Relaxed structures from a DFT study of an N dangling bond (backed by three Ga) near the interface of Si3N4 on the polar faces of GaN

They can include metastable forms and reference structures, such as a clean host or a free molecule. Learned potentials proposed many of the starting structures, and made any amorphous part.

A reaction's end (Ga75H22N146Si50, net moment 1 μB), relaxed in r2SCAN:
293
Lattice="11.4786 0 0 -0.4415 11.4701 0 -0.2932 -0.2245 23.9293" pbc="T T T"
N 10.161 1.242 0.491
N 0.036 6.621 0.535
N 7.473 10.397 0.634
N 9.181 4.391 0.691
N 1.688 0.435 0.84
N 6.996 1.966 0.786
N 3.83 2.715 0.839
N 0.766 3.565 0.835
N 6.134 4.972 0.757
N 2.167 8.854 0.817
N 10.558 9.629 0.766
N 4.278 11.094 0.799
N 3.065 5.779 0.857
N 8.324 7.336 0.929
N 5.267 8.081 0.862
Ga 6.566 0.144 1.336
Ga 8.819 2.518 1.274
Ga 10.141 7.833 1.333
Ga 9.22 10.946 1.269
Ga 0.417 1.682 1.371
Ga 5.636 3.21 1.423
Ga 10.958 4.881 1.41
Ga 7.848 5.568 1.45
Ga 4.76 6.275 1.399
Ga 1.784 7.028 1.35
Ga 7.033 8.666 1.424
Ga 0.847 10.182 1.379
Ga 3.37 0.903 1.465
Ga 2.575 4.096 1.46
Ga 3.915 9.323 1.481
N 8.785 2.499 3.247
N 6.559 0.186 3.296
N 0.36 1.741 3.34
N 10.969 4.828 3.332
N 1.697 7.087 3.339
N 10.118 7.846 3.298
N 9.217 10.929 3.255
N 3.478 0.95 3.407
N 5.665 3.244 3.35
N 2.576 4.003 3.402
N 7.876 5.546 3.371
N 4.824 6.312 3.369
N 7.009 8.636 3.365
N 3.913 9.358 3.397
N 0.822 10.124 3.352
Ga 7.014 1.972 3.946
Ga 1.686 0.446 3.989
Ga 10.093 1.223 3.971
Ga 3.898 2.733 4.027
Ga 0.807 3.511 3.997
Ga 9.212 4.272 3.974
Ga 6.11 5.029 4.01
Ga 3.031 5.811 3.974
Ga -0.048 6.601 4.008
Ga 8.347 7.351 3.968
Ga 5.252 8.088 4.017
Ga 2.126 8.858 4.012
Ga 10.535 9.643 3.956
Ga 7.465 10.419 3.971
Ga 4.362 11.153 4.015
N 10.094 1.22 5.933
N 7.009 1.976 5.905
N 0.814 3.509 5.949
N 9.218 4.269 5.92
N 6.118 5.025 5.947
N 3.027 5.805 5.937
N 8.342 7.348 5.92
N 10.531 9.648 5.917
N 7.456 10.413 5.924
N 1.693 0.454 5.956
N 3.908 2.743 5.97
N -0.063 6.58 5.953
N 5.239 8.094 5.957
N 2.135 8.873 5.959
N 4.357 11.158 5.963
Ga 7.888 5.557 6.545
Ga 6.566 0.2 6.589
Ga 3.456 0.959 6.608
Ga 0.382 1.729 6.615
Ga 8.766 2.488 6.574
Ga 5.679 3.239 6.585
Ga 2.582 4.024 6.597
Ga 10.983 4.787 6.585
Ga 4.791 6.301 6.585
Ga 1.716 7.084 6.588
Ga 10.102 7.877 6.582
Ga 7.009 8.624 6.56
Ga 3.906 9.369 6.589
Ga 0.812 10.146 6.612
Ga 9.217 10.908 6.594
N 6.553 0.192 8.546
N 8.761 2.494 8.524
N 5.673 3.234 8.533
N 10.995 4.789 8.535
N 7.884 5.566 8.483
N 4.794 6.288 8.532
N 1.722 7.086 8.528
N 10.111 7.903 8.533
N 7.001 8.627 8.503
N 3.899 9.356 8.531
N 3.453 0.963 8.562
N 0.391 1.726 8.585
N 2.583 4.017 8.552
N 0.82 10.144 8.581
N 9.217 10.907 8.554
Ga 9.207 4.3 9.12
Ga 6.133 5.017 9.15
Ga -0.051 6.601 9.132
Ga 8.338 7.353 9.113
Ga 5.239 8.082 9.132
Ga 10.089 1.225 9.188
Ga 6.997 1.975 9.184
Ga 3.902 2.747 9.212
Ga 0.837 3.513 9.237
Ga 3.019 5.799 9.196
Ga 2.141 8.857 9.214
Ga 7.448 10.395 9.183
Ga 4.324 11.137 9.171
Ga 1.711 0.439 9.272
Ga 10.548 9.677 9.276
N 9.201 4.339 11.044
N 8.348 7.375 11.027
N 10.066 1.24 11.127
N 6.997 1.958 11.149
N 6.145 4.983 11.101
N 3.011 5.8 11.141
N -0.056 6.634 11.051
N 5.25 8.045 11.067
N 7.432 10.392 11.149
N 4.283 11.091 11.105
N 1.719 0.424 11.25
N 3.9 2.754 11.165
N 0.832 3.526 11.233
N 2.152 8.831 11.172
N 10.557 9.74 11.308
Ga 6.48 0.153 11.719
Ga 8.778 2.563 11.694
Ga 10.964 4.867 11.651
Ga 7.875 5.623 11.715
Ga 4.803 6.251 11.707
Ga 10.094 7.895 11.732
Ga 7.002 8.584 11.702
Ga 0.356 1.708 11.845
Ga 5.671 3.214 11.774
Ga 1.678 7.049 11.816
Ga 3.937 9.279 11.75
Ga 3.489 0.959 11.86
Ga 2.609 4.05 11.926
Ga 9.13 10.997 11.867
Ga 0.934 10.101 12.006
H 3.726 1.099 13.435
H 0.214 1.515 13.382
N 8.95 2.946 13.545
N 6.113 -0.004 13.552
N 10.797 5.198 13.584
N 8.087 5.776 13.63
N 5.021 6.101 13.603
N 9.999 7.819 13.629
N 6.988 8.282 13.59
N 1.405 7.121 13.738
N 4.065 8.678 13.741
N 2.957 4.274 13.801
N 9.033 -0.017 13.93
N 5.586 3.127 13.865
H -0.01 4.534 14.002
N 1.57 9.807 13.955
H 6.559 3.38 14.081
Si 9.154 4.569 14.079
H 4.266 9.615 14.126
Si 8.403 7.421 14.157
Si 5.504 7.61 14.204
Si -0.216 6.836 14.27
Si 4.563 4.646 14.359
H 0.458 2.655 14.453
Si 2.389 8.329 14.483
H 9.333 10.958 14.48
Si 5.622 1.324 14.592
Si 6.969 11.158 14.628
Si 8.846 1.706 14.707
N 0.559 3.397 15.15
N 7.272 1.364 15.287
Si 2.181 3.904 15.273
Si 0.897 10.585 15.253
N 1.529 0.793 15.504
N 9.207 4.32 15.744
N 10.672 10.632 15.678
N 3.374 2.732 15.849
N 4.671 0.455 15.909
N 10.108 1.83 15.901
N 5.702 7.647 15.914
N 8.471 7.857 15.864
N 6.597 10.164 15.941
N -0.387 6.79 16.02
N 4.714 4.824 16.09
Si 10.62 3.454 16.172
N 2.812 8.033 16.169
Si -0.095 0.793 16.277
Si 3.03 1.167 16.276
H 9.045 5.109 16.356
N 1.953 5.248 16.41
Si 7.046 8.582 16.48
Si 9.804 7.585 16.91
Si 4.382 7.921 16.91
N 1.287 10.011 16.893
Si 5.283 10.854 16.937
Si 4.548 3.331 16.985
H 6.438 2.054 17.093
Si 3.452 5.385 17.21
Si 0.495 5.75 17.164
Si -0.364 10.187 17.304
N 4.246 9.571 17.536
N 11.07 4.208 17.612
Si 2.512 9.158 17.607
N 5.703 2.353 17.739
H 6.812 6.024 17.811
N 2.609 1.34 17.926
N -0.135 0.31 17.997
N 10.294 8.916 17.961
N 9.395 6.437 18.101
N 4.065 6.69 18.107
N 6.85 0.097 18.202
N 3.508 3.99 18.202
N 7.09 8.743 18.191
H 2.078 0.593 18.348
H 8.758 2.126 18.595
N 0.586 6.746 18.601
Si 7.914 5.987 18.783
Si 2.683 2.719 18.936
Si 10.05 3.886 19.046
Si 7.324 10.324 18.979
N 9.638 2.201 19.101
Si 5.912 1.249 19.167
N 8.344 4.416 19.321
N 2.095 8.843 19.333
Si 10.374 0.69 19.401
Si 10.546 6.521 19.401
N 8.967 10.688 19.517
Si 10.084 9.297 19.667
Si 4.274 6.28 19.837
Si 6.499 8.121 19.79
Si 1.6 7.263 19.94
N 4.997 -0.068 19.997
N 1.307 3.029 19.952
N 3.812 2.282 20.135
N 10.919 4.969 20.076
N 5.42 4.884 20.177
N 2.556 5.85 20.268
N 7.477 6.805 20.253
N 4.881 7.886 20.314
N 6.407 2.469 20.381
Si 7.106 4.06 20.431
N 9.848 7.777 20.358
N 6.632 9.714 20.412
N 2.138 0.315 20.492
Si 1.123 4.649 20.6
N -0.041 9.884 20.609
Si 1.707 10.057 20.581
Si 3.769 0.716 20.812
Si 4.887 3.357 20.761
Si 4.868 9.736 20.851
Si 1.13 1.601 21.032
N 10.997 0.961 21.109
H -0.392 10.711 21.111
H 8.309 11.264 21.217
Si 8.641 7.304 21.506
H 0.149 8.22 21.521
N 0.687 7.354 21.555
N 3.102 9.874 21.677
H 6.713 1.671 22.14
N 8.646 -0.016 22.218
N 7.36 4.298 22.179
N 0.779 4.814 22.316
N 4.521 3.616 22.425
N 9.556 5.969 22.358
N 4.048 0.921 22.497
N 1.669 2.291 22.532
N 10.124 2.999 22.546
N 8.051 8.509 22.492
N 5.442 10.082 22.503
Si 9.836 1.199 22.554
H 5.476 6.122 22.564
Si -0.168 6.215 22.636
Si 7.202 9.981 22.688
Si 8.975 4.363 22.834
Si 5.781 4.729 22.93
Si 3.406 2.396 23.042
Si 0.377 3.341 23.036
Si 3.966 10.787 22.971
H 6.664 1.732 23.663
H 1.929 8.628 23.723
H 10.22 9.385 23.673
H 7.997 7.327 23.835
H 4.969 7.914 23.77

A reaction's end (Ga75H22N146Si50, net moment 1 μB), relaxed in r2SCAN:
293
Lattice="11.4786 0 0 -0.4415 11.4701 0 -0.2932 -0.2245 23.9293" pbc="T T T"
H 7.22 10.277 0.006
N 10.16 1.205 0.402
N 0.038 6.624 0.528
N 9.182 4.398 0.67
N 1.688 0.418 0.811
N 6.972 1.963 0.789
N 3.828 2.707 0.828
N 0.756 3.555 0.82
N 6.132 4.974 0.752
N 3.058 5.767 0.844
N 2.164 8.848 0.816
N 10.538 9.623 0.77
N 4.296 11.081 0.768
N 8.303 7.348 0.912
N 5.262 8.073 0.879
N 7.41 10.396 0.99
Ga 0.406 1.661 1.341
Ga 8.822 2.5 1.256
Ga 10.138 7.829 1.343
Ga 9.235 10.954 1.313
Ga 5.622 3.222 1.438
Ga 10.956 4.877 1.413
Ga 4.743 6.264 1.412
Ga 1.783 7.021 1.359
Ga 0.838 10.172 1.378
Ga 6.496 0.196 1.474
Ga 3.36 0.891 1.455
Ga 2.565 4.087 1.46
Ga 7.85 5.557 1.458
Ga 3.906 9.321 1.487
Ga 6.998 8.598 1.554
N 8.774 2.493 3.236
N 0.35 1.732 3.317
N 10.964 4.822 3.33
N 1.692 7.081 3.34
N 10.104 7.838 3.301
N 0.813 10.116 3.348
N 9.215 10.928 3.285
N 6.529 0.203 3.388
N 3.469 0.941 3.396
N 5.657 3.246 3.357
N 2.567 3.995 3.397
N 7.871 5.545 3.371
N 4.812 6.308 3.375
N 3.908 9.358 3.401
N 6.998 8.609 3.453
Ga 1.673 0.441 3.989
Ga 10.087 1.226 3.981
Ga 7.011 1.991 3.989
Ga 3.889 2.725 4.032
Ga 0.797 3.498 3.995
Ga 9.207 4.262 3.978
Ga 6.103 5.03 4.023
Ga 3.02 5.8 3.986
Ga -0.054 6.593 4.012
Ga 8.352 7.332 4.016
Ga 2.117 8.854 4.018
Ga 10.53 9.637 3.973
Ga 7.459 10.418 4.01
Ga 5.226 8.076 4.056
Ga 4.332 11.149 4.059
N 10.091 1.219 5.942
N 7.005 1.98 5.936
N 0.81 3.501 5.948
N 9.214 4.265 5.925
N 3.022 5.798 5.944
N 10.529 9.641 5.931
N 1.687 0.451 5.956
N 3.903 2.737 5.974
N 6.113 5.024 5.957
N -0.066 6.575 5.955
N 8.342 7.337 5.952
N 5.226 8.089 5.986
N 2.13 8.869 5.964
N 7.45 10.409 5.954
N 4.343 11.154 5.994
Ga 6.558 0.199 6.607
Ga 3.444 0.959 6.623
Ga 0.378 1.724 6.623
Ga 8.766 2.486 6.589
Ga 5.67 3.24 6.6
Ga 2.574 4.017 6.601
Ga 10.98 4.782 6.588
Ga 7.885 5.546 6.563
Ga 4.782 6.294 6.6
Ga 1.711 7.079 6.592
Ga 10.104 7.871 6.598
Ga 7.004 8.617 6.577
Ga 3.893 9.363 6.612
Ga 0.808 10.145 6.622
Ga 9.216 10.906 6.606
N 8.76 2.492 8.538
N 5.667 3.233 8.546
N 10.994 4.785 8.54
N 7.881 5.561 8.498
N 4.79 6.285 8.545
N 1.719 7.084 8.533
N 10.111 7.899 8.547
N 6.998 8.622 8.518
N 3.894 9.353 8.549
N 6.548 0.189 8.563
N 3.447 0.963 8.577
N 0.391 1.722 8.596
N 2.579 4.014 8.558
N 0.82 10.146 8.593
N 9.216 10.905 8.566
Ga 9.207 4.296 9.126
Ga -0.052 6.596 9.136
Ga 8.338 7.35 9.119
Ga 5.237 8.079 9.139
Ga 10.089 1.222 9.196
Ga 6.995 1.974 9.189
Ga 3.898 2.746 9.219
Ga 0.834 3.509 9.241
Ga 6.131 5.015 9.156
Ga 3.014 5.796 9.197
Ga 2.135 8.854 9.221
Ga 7.447 10.392 9.186
Ga 4.318 11.136 9.177
Ga 1.709 0.44 9.287
Ga 10.548 9.675 9.281
N 8.35 7.373 11.034
N 10.069 1.238 11.136
N 9.202 4.337 11.051
N 6.146 4.982 11.106
N 3.01 5.798 11.143
N -0.054 6.631 11.056
N 5.251 8.044 11.075
N 4.28 11.09 11.114
N 6.997 1.955 11.157
N 3.901 2.754 11.175
N 0.832 3.523 11.24
N 2.151 8.827 11.179
N 7.437 10.389 11.154
N 1.727 0.428 11.278
N 10.562 9.739 11.316
Ga 10.964 4.864 11.648
Ga 6.484 0.147 11.709
Ga 8.778 2.56 11.695
Ga 7.875 5.619 11.712
Ga 4.801 6.248 11.699
Ga 10.098 7.895 11.727
Ga 7.005 8.584 11.7
Ga 3.937 9.277 11.748
Ga 5.675 3.217 11.772
Ga 1.68 7.046 11.813
Ga 3.502 0.963 11.862
Ga 0.354 1.71 11.855
Ga 2.606 4.05 11.92
Ga 9.134 10.994 11.865
Ga 0.934 10.099 12.006
H 0.202 1.529 13.394
N 6.106 -0.03 13.54
H 3.839 1.138 13.455
N 8.948 2.946 13.548
N 10.798 5.194 13.584
N 8.086 5.771 13.631
N 5.017 6.096 13.596
N 10.004 7.814 13.627
N 6.99 8.276 13.591
N 1.409 7.117 13.739
N 4.067 8.67 13.743
N 2.956 4.267 13.796
N 9.026 -0.01 13.934
N 5.585 3.132 13.858
H -0.009 4.53 13.998
N 1.584 9.806 13.955
H 6.556 3.375 14.085
Si 9.153 4.567 14.077
Si 8.408 7.413 14.143
H 4.272 9.61 14.119
Si 5.503 7.602 14.189
Si 4.564 4.641 14.345
Si -0.212 6.83 14.259
H 0.449 2.658 14.442
Si 5.577 1.31 14.544
Si 2.393 8.325 14.477
H 9.326 10.961 14.477
Si 6.961 11.166 14.613
Si 8.829 1.707 14.705
N 0.557 3.389 15.152
Si 0.907 10.59 15.241
N 7.245 1.365 15.265
Si 2.181 3.895 15.262
N 1.529 0.799 15.492
N 9.206 4.322 15.746
N 10.681 10.635 15.663
N 3.375 2.728 15.845
N 4.655 0.441 15.898
N 10.095 1.828 15.904
N 5.701 7.636 15.902
N 8.477 7.85 15.853
N 6.595 10.162 15.923
N -0.379 6.779 16.012
N 4.719 4.824 16.078
Si 10.616 3.451 16.166
N 2.811 8.028 16.169
Si -0.097 0.799 16.259
Si 3.026 1.165 16.271
H 9.052 5.116 16.353
N 1.961 5.242 16.397
Si 7.045 8.577 16.434
Si 9.814 7.577 16.891
Si 4.384 7.917 16.896
N 1.3 10.025 16.888
Si 5.273 10.851 16.904
H 6.427 2.045 17.047
Si 4.55 3.333 16.968
Si 0.508 5.742 17.147
Si 3.459 5.384 17.192
Si -0.354 10.192 17.284
N 4.257 9.565 17.528
N 11.076 4.201 17.608
Si 2.519 9.158 17.591
N 5.71 2.355 17.711
H 6.814 6.044 17.846
N 2.602 1.341 17.921
N 10.319 8.908 17.93
N -0.132 0.313 17.983
N 9.404 6.432 18.089
N 4.077 6.685 18.097
N 7.095 8.756 18.149
N 6.859 0.11 18.161
N 3.516 3.994 18.193
H 2.045 0.606 18.329
H 8.782 2.128 18.552
N 0.615 6.735 18.586
Si 7.935 5.992 18.797
Si 2.688 2.724 18.922
Si 7.381 10.352 18.864
Si 10.065 3.88 19.042
Si 5.917 1.262 19.13
N 9.637 2.197 19.102
N 8.36 4.423 19.333
N 2.116 8.843 19.328
Si 10.374 0.682 19.391
Si 10.575 6.506 19.371
N 8.989 10.668 19.473
Si 10.117 9.293 19.628
Si 6.512 8.122 19.715
Si 4.285 6.266 19.815
N 4.988 -0.078 19.945
Si 1.616 7.261 19.934
N 1.319 3.027 19.951
N 3.833 2.286 20.106
N 10.933 4.967 20.071
N 5.443 4.882 20.167
N 2.578 5.854 20.269
N 7.506 6.86 20.254
N 9.907 7.772 20.313
N 4.905 7.914 20.268
N 6.648 9.755 20.31
N 6.424 2.443 20.378
Si 7.123 4.028 20.427
N 2.156 0.314 20.502
Si 1.134 4.648 20.601
N -0.023 9.889 20.584
Si 1.719 10.058 20.57
Si 3.788 0.729 20.788
Si 4.908 3.35 20.754
Si 4.784 9.724 20.791
Si 1.14 1.597 21.03
N 11.002 0.948 21.097
H -0.383 10.703 21.1
Si 8.703 7.385 21.47
H 0.172 8.226 21.511
N 0.713 7.361 21.551
H 7.64 0.934 21.661
N 3.137 9.866 21.667
Si 7.258 10.102 21.912
N 8.353 0.319 22.075
N 7.364 4.28 22.174
N 0.78 4.822 22.31
N 8.215 8.766 22.32
N 4.532 3.617 22.413
N 9.549 6.028 22.355
N 5.526 10.137 22.395
N 4.099 0.934 22.469
Si 9.813 1.256 22.468
N 1.68 2.294 22.521
N 10.12 3.032 22.501
H 5.497 6.123 22.552
Si -0.154 6.234 22.64
Si 8.976 4.398 22.823
Si 5.786 4.727 22.931
Si 4.04 10.805 22.945
Si 3.417 2.396 23.035
Si 0.381 3.345 23.028
H 6.605 1.69 23.699
H 1.927 8.619 23.723
H 10.177 9.387 23.677
H 7.955 7.274 23.831
H 5.005 7.902 23.789

A reaction's end (Ga75H22N146Si50, net moment 1 μB), relaxed in HSE06:
293
Lattice="11.4786 0 0 -0.4415 11.4701 0 -0.2932 -0.2245 23.9293" pbc="T T T"
N 10.159 1.243 0.493
N 0.032 6.622 0.531
N 7.471 10.398 0.637
N 9.18 4.391 0.69
N 6.997 1.967 0.798
N 3.831 2.717 0.838
N 0.765 3.566 0.833
N 6.133 4.972 0.756
N 2.165 8.856 0.826
N 10.557 9.63 0.776
N 4.279 11.092 0.796
N 1.687 0.436 0.862
N 3.062 5.78 0.88
N 8.325 7.338 0.932
N 5.266 8.082 0.87
Ga 6.565 0.143 1.34
Ga 8.82 2.519 1.278
Ga 10.14 7.834 1.338
Ga 9.217 10.947 1.271
Ga 0.415 1.685 1.375
Ga 5.635 3.212 1.425
Ga 10.958 4.882 1.406
Ga 7.848 5.569 1.449
Ga 4.76 6.275 1.404
Ga 1.779 7.029 1.354
Ga 7.033 8.666 1.427
Ga 0.845 10.182 1.391
Ga 3.373 0.904 1.465
Ga 2.573 4.093 1.463
Ga 3.914 9.324 1.486
N 6.558 0.185 3.301
N 0.357 1.743 3.345
N 8.785 2.499 3.251
N 10.967 4.829 3.33
N 1.693 7.088 3.344
N 10.116 7.846 3.304
N 9.215 10.93 3.258
N 3.479 0.95 3.409
N 5.664 3.245 3.353
N 2.574 4.001 3.406
N 7.875 5.546 3.372
N 4.825 6.312 3.374
N 7.008 8.636 3.369
N 3.912 9.358 3.402
N 0.82 10.123 3.362
Ga 7.013 1.972 3.948
Ga 1.686 0.447 3.989
Ga 10.092 1.223 3.974
Ga 3.898 2.732 4.03
Ga 0.805 3.512 3.999
Ga 9.211 4.273 3.975
Ga 6.11 5.029 4.013
Ga 3.029 5.81 3.973
Ga -0.05 6.6 4.011
Ga 8.345 7.35 3.971
Ga 5.252 8.088 4.021
Ga 2.125 8.858 4.018
Ga 10.532 9.643 3.961
Ga 7.464 10.418 3.976
Ga 4.361 11.153 4.019
N 10.092 1.219 5.937
N 7.008 1.975 5.909
N 9.216 4.269 5.923
N 6.117 5.025 5.95
N 3.026 5.804 5.939
N 8.34 7.347 5.924
N 10.528 9.647 5.922
N 7.455 10.412 5.929
N 1.692 0.454 5.958
N 3.907 2.742 5.973
N 0.812 3.51 5.951
N -0.065 6.58 5.957
N 5.238 8.093 5.961
N 2.134 8.872 5.963
N 4.357 11.158 5.967
Ga 7.886 5.556 6.549
Ga 6.564 0.199 6.592
Ga 3.455 0.958 6.61
Ga 0.381 1.729 6.616
Ga 8.764 2.488 6.576
Ga 5.678 3.239 6.587
Ga 2.581 4.024 6.597
Ga 10.981 4.787 6.588
Ga 4.789 6.3 6.586
Ga 1.715 7.082 6.59
Ga 10.1 7.876 6.585
Ga 7.008 8.623 6.564
Ga 3.904 9.367 6.592
Ga 0.81 10.146 6.613
Ga 9.215 10.907 6.598
N 6.552 0.19 8.55
N 8.759 2.494 8.526
N 5.672 3.233 8.535
N 10.993 4.788 8.537
N 7.882 5.564 8.487
N 4.792 6.287 8.535
N 1.72 7.084 8.531
N 10.108 7.901 8.537
N 6.999 8.626 8.508
N 3.897 9.354 8.535
N 3.452 0.96 8.565
N 0.389 1.725 8.586
N 2.581 4.016 8.553
N 0.817 10.142 8.582
N 9.214 10.906 8.559
Ga 9.205 4.299 9.123
Ga -0.054 6.6 9.135
Ga 8.336 7.352 9.116
Ga 5.237 8.079 9.136
Ga 10.087 1.224 9.189
Ga 6.995 1.974 9.186
Ga 3.901 2.746 9.212
Ga 0.836 3.512 9.237
Ga 6.131 5.016 9.153
Ga 3.018 5.798 9.199
Ga 2.138 8.856 9.215
Ga 7.445 10.393 9.187
Ga 4.323 11.135 9.174
Ga 1.709 0.437 9.271
Ga 10.546 9.674 9.278
N 9.2 4.337 11.047
N 8.345 7.373 11.031
N 10.063 1.239 11.128
N 6.144 4.979 11.105
N 3.009 5.801 11.145
N -0.06 6.632 11.055
N 5.248 8.041 11.072
N 4.285 11.085 11.109
N 1.717 0.42 11.246
N 6.994 1.957 11.151
N 3.898 2.752 11.166
N 0.832 3.527 11.232
N 2.149 8.828 11.173
N 7.43 10.39 11.156
N 10.553 9.737 11.312
Ga 6.478 0.153 11.724
Ga 8.776 2.561 11.696
Ga 10.962 4.865 11.653
Ga 7.874 5.62 11.718
Ga 4.802 6.247 11.713
Ga 10.09 7.892 11.736
Ga 6.999 8.58 11.707
Ga 0.357 1.707 11.838
Ga 5.667 3.211 11.776
Ga 1.675 7.049 11.819
Ga 3.934 9.274 11.751
Ga 3.487 0.955 11.857
Ga 2.609 4.05 11.926
Ga 9.128 10.997 11.865
Ga 0.932 10.1 12.005
H 3.711 1.094 13.436
H 0.221 1.514 13.382
N 8.948 2.945 13.547
N 6.117 0.014 13.56
N 10.799 5.194 13.587
N 8.088 5.769 13.632
N 5.023 6.09 13.609
N 9.992 7.81 13.632
N 6.983 8.271 13.595
N 1.396 7.126 13.741
N 4.059 8.669 13.743
N 2.952 4.276 13.805
N 9.03 -0.009 13.94
N 5.58 3.121 13.876
H -0.013 4.531 14.009
N 1.565 9.807 13.959
H 6.55 3.378 14.089
Si 9.158 4.566 14.078
H 4.263 9.602 14.13
Si 8.398 7.412 14.162
Si 5.499 7.601 14.207
Si -0.223 6.833 14.272
Si 4.555 4.639 14.367
H 0.466 2.651 14.47
Si 2.383 8.331 14.486
H 9.329 10.969 14.49
Si 5.628 1.334 14.605
Si 6.967 11.17 14.637
Si 8.85 1.711 14.714
N 0.562 3.397 15.16
N 7.276 1.369 15.3
Si 2.182 3.912 15.282
Si 0.9 10.586 15.259
N 1.532 0.793 15.512
N 9.21 4.316 15.742
N 10.677 10.639 15.681
N 4.673 0.467 15.913
N 10.116 1.833 15.903
N 3.373 2.739 15.852
N 5.698 7.648 15.916
N 8.465 7.854 15.868
N 6.593 10.168 15.943
N -0.395 6.787 16.021
N 4.702 4.825 16.098
Si 10.623 3.457 16.173
N 2.81 8.036 16.172
Si -0.089 0.796 16.282
Si 3.032 1.174 16.281
H 9.046 5.102 16.355
N 1.945 5.25 16.42
Si 7.04 8.585 16.479
Si 9.801 7.584 16.913
Si 4.38 7.925 16.912
N 1.284 10.011 16.895
Si 5.282 10.859 16.94
Si 4.538 3.333 16.993
H 6.422 2.045 17.096
Si 3.444 5.388 17.217
Si 0.482 5.752 17.168
Si -0.365 10.189 17.306
N 4.241 9.575 17.528
N 11.062 4.216 17.614
Si 2.511 9.156 17.603
N 5.689 2.347 17.74
H 6.811 6.034 17.82
N 2.605 1.349 17.927
N -0.134 0.311 17.999
N 10.29 8.917 17.958
N 9.396 6.437 18.107
N 4.06 6.695 18.109
N 6.838 0.1 18.206
N 3.507 3.995 18.212
N 7.084 8.749 18.192
H 2.073 0.603 18.346
H 8.761 2.135 18.614
N 0.58 6.75 18.601
Si 7.916 5.993 18.789
Si 2.686 2.72 18.944
Si 10.05 3.896 19.047
Si 7.317 10.33 18.979
N 9.648 2.209 19.101
Si 5.898 1.257 19.17
N 8.345 4.423 19.328
N 2.096 8.842 19.329
Si 10.377 0.694 19.403
Si 10.546 6.528 19.407
N 8.965 10.695 19.513
Si 10.08 9.302 19.659
Si 4.271 6.286 19.835
Si 6.497 8.125 19.789
Si 1.595 7.264 19.933
N 5 -0.067 20.002
N 1.312 3.036 19.959
N 3.817 2.276 20.136
N 10.922 4.975 20.079
N 5.416 4.891 20.19
N 2.552 5.856 20.266
N 7.474 6.808 20.256
N 4.88 7.893 20.311
N 6.404 2.482 20.375
Si 7.099 4.072 20.433
N 9.841 7.786 20.36
N 6.633 9.716 20.415
N 2.135 0.319 20.489
Si 1.124 4.658 20.601
N -0.039 9.888 20.594
Si 1.709 10.059 20.57
Si 3.768 0.708 20.818
Si 4.888 3.356 20.763
Si 4.869 9.743 20.849
Si 1.132 1.607 21.032
N 10.999 0.962 21.114
H -0.387 10.712 21.098
H 8.327 11.249 21.223
N 0.674 7.35 21.539
Si 8.636 7.308 21.506
H 0.131 8.211 21.496
N 3.108 9.89 21.665
H 6.739 1.692 22.133
N 8.656 -0.022 22.221
N 7.358 4.3 22.18
N 0.776 4.815 22.316
N 4.521 3.612 22.427
N 9.552 5.97 22.356
N 4.045 0.921 22.502
N 1.669 2.294 22.534
N 8.045 8.505 22.498
N 5.444 10.084 22.501
Si 9.839 1.198 22.558
N 10.123 2.997 22.551
H 5.467 6.12 22.565
Si -0.176 6.213 22.629
Si 7.202 9.981 22.689
Si 8.974 4.364 22.835
Si 5.779 4.726 22.927
Si 3.405 2.397 23.041
Si 0.374 3.341 23.036
Si 3.97 10.79 22.968
H 6.666 1.736 23.684
H 1.924 8.634 23.735
H 10.221 9.386 23.687
H 8 7.329 23.841
H 4.969 7.914 23.78
